Relaxed surfaces of Sr3Ba3Cr2Mn4O18 (P321)

Miller indices refer to the conventional cell with roughly a = 9.6 Å, c = 4.7 Å. A slab's termination, or an adsorbate's site, needn't be the most stable one. Unless it was free, the lattice is the bulk crystal's, which may come from another functional.

A (11-20) slab (9 Ba, 6 Cr, 12 Mn, 54 O and 9 Sr atoms, net moment 12 μB), relaxed in r2SCAN with the first 30 atoms held:
90
Lattice="4.8458 0 0 0 16.8016 0 0 0 28.7647" pbc="T T F"
Sr 0 2.785 12.776
Sr 0 8.401 12.75
Sr 0 14.016 12.776
O 0 0 12.922
O 4.415 5.6 12.934
O 0.431 11.202 12.934
O 2.423 1.289 13.64
O 1.972 4.334 13.646
O 2.874 12.467 13.646
O 2.423 15.512 13.64
O 1.972 6.872 13.657
O 2.874 9.929 13.657
Cr 1.232 0 14.384
Cr 3.614 0 14.384
Mn 0.79 5.601 14.384
Mn 3.207 5.601 14.384
Mn 1.639 11.201 14.384
Mn 4.055 11.201 14.384
O 0 1.267 15.115
O 4.415 4.345 15.11
O 4.415 6.857 15.109
O 0.431 9.944 15.109
O 0.431 12.457 15.11
O 0 15.535 15.115
O 1.972 5.595 15.849
O 2.874 11.207 15.849
O 2.423 0 15.873
Ba 2.423 2.789 15.994
Ba 2.423 8.401 16.014
Ba 2.423 14.013 15.994
O 0.406 2.795 8.072
O 0 8.401 8.081
O 4.439 14.007 8.072
Sr 0 0 8.277
Sr 4.837 5.592 8.297
Sr 0.009 11.209 8.297
O 2.854 1.489 8.814
O 2.857 4.094 8.807
O 2.42 7.069 8.781
O 2.426 9.732 8.781
O 1.989 12.708 8.807
O 1.992 15.313 8.814
Mn 1.636 2.793 9.463
Mn 4.027 2.792 9.508
Cr 1.248 8.402 9.47
Cr 3.598 8.399 9.47
Mn 0.819 14.01 9.508
Mn 3.21 14.009 9.463
O 0.418 1.533 10.238
O 0.416 4.053 10.24
O 4.429 12.749 10.24
O 4.428 15.269 10.238
O 4.844 7.125 10.25
O 0.001 9.676 10.25
O 2.856 2.802 10.985
O 2.423 8.401 10.976
O 1.99 14 10.985
Ba 2.423 0 11.205
Ba 2.397 5.607 11.179
Ba 2.449 11.195 11.179
Sr 0 0 17.564
Sr 0.023 5.597 17.601
Sr 4.823 11.204 17.601
O 0.377 2.801 17.767
O 0 8.401 17.76
O 4.469 14.001 17.767
O 2.833 1.52 18.518
O 2.836 4.068 18.506
O 2.421 7.112 18.517
O 2.425 9.69 18.517
O 2.01 12.734 18.506
O 2.013 15.281 18.518
Mn 1.582 2.8 19.234
Mn 3.264 14.001 19.234
Mn 4.027 2.792 19.261
Cr 1.179 8.381 19.261
Cr 3.667 8.421 19.261
Mn 0.819 14.009 19.261
O 0.393 1.487 19.9
O 0.398 4.107 19.906
O 4.84 7.058 19.924
O 0.006 9.744 19.924
O 4.448 12.695 19.906
O 4.452 15.315 19.9
Ba 2.423 0 20.688
O 2.794 2.801 20.68
Ba 2.544 5.594 20.663
O 2.423 8.401 20.676
Ba 2.302 11.208 20.663
O 2.051 14 20.68

A (11-21) slab (9 Ba, 6 Cr, 12 Mn, 54 O and 9 Sr atoms, net moment 10.1 μB), relaxed in r2SCAN with the first 38 atoms held:
90
Lattice="10.8434 0 0 -2.1734 10.6234 0 0 0 26.4551" pbc="T T F"
O 5.173 8.78 11.328
O 3.226 10.368 11.329
Cr 2.716 3.328 11.383
O 0.019 6.878 11.385
O 8.891 8.477 11.392
Mn 7.237 0.01 11.671
O 4.58 3.573 11.699
O 2.582 5.203 11.699
O 9.099 0.28 12.03
O 7.138 1.891 12.023
O 0.449 9.406 12.609
Sr 0.727 0.891 12.784
Sr 7.208 4.427 12.803
Sr 2.892 7.949 12.803
Mn -0.74 7.95 12.78
O 4.985 6.108 12.905
O 8.9 6.468 12.942
Cr 3.78 4.632 13.067
O 9.511 2.797 13.219
O 2.582 3.164 13.277
Ba 4.689 1.335 13.363
Mn 8.317 1.333 13.38
Ba 0.368 4.861 13.363
Ba 6.854 8.398 13.377
O 4.955 10.51 13.58
O 0.448 7.42 14.147
O -1.498 9.009 14.146
O 4.985 4.105 14.456
O 3.023 5.707 14.456
Mn 0.345 9.281 14.498
O 2.387 0.508 14.82
O 9.512 0.81 14.756
O 7.565 2.398 14.757
Cr 4.882 5.982 14.811
O 2.184 9.532 14.813
Mn 9.403 2.663 15.099
O 6.746 6.226 15.127
O 4.748 7.857 15.127
O 2.846 6.281 8.075
O 0.982 8.044 8.096
Mn 2.693 7.98 8.328
O 0.21 3.484 8.395
O 4.756 8.251 8.643
O 2.799 10.034 8.67
Sr 0.642 5.868 9.13
O 8.978 6.715 9.15
O 0.82 0.945 9.205
Cr 1.209 2.556 9.316
O 6.784 3.808 9.265
O 2.817 3.332 9.4
Mn 7.786 5.272 9.406
Sr 7.009 8.689 9.619
O 7.42 0.193 9.808
Sr 5.154 1.858 9.776
Ba 4.531 5.772 9.903
Mn 3.972 9.361 9.859
Ba 8.995 2.305 10.042
Ba 0.449 9.667 9.99
O 2.734 7.956 10.162
O 7.07 6.413 10.746
O 9.077 4.745 10.821
O 0.794 3.037 10.978
Mn 9.001 6.598 11.046
O 2.924 1.499 11.221
O 9.309 4.607 15.43
O 0.502 3.062 15.533
Sr 9.255 7.106 15.914
O 4.801 1.386 15.965
Sr 3.079 3.306 15.978
Sr 4.809 10.454 16.176
Mn 1.401 10.571 16.274
O 0.165 9.08 16.369
Cr 5.943 7.249 16.495
O 7.316 8.84 16.464
Mn -0.357 4.132 16.676
O 4.727 5.859 16.721
Ba 2.419 7.456 16.753
Ba 0.387 0.389 16.888
O 9.407 2.661 17
Ba 6.763 3.925 17.093
O 0.342 5.624 17.109
O 2.83 1.09 17.48
O 2.63 10.025 17.489
Mn 4.825 1.432 17.784
O 7.419 6.78 17.903
O 6.542 1.467 17.954
O 4.504 3.121 17.963
O 5.397 8.467 18.032
Cr 7.103 8.471 18.218
O 8.056 9.522 18.985
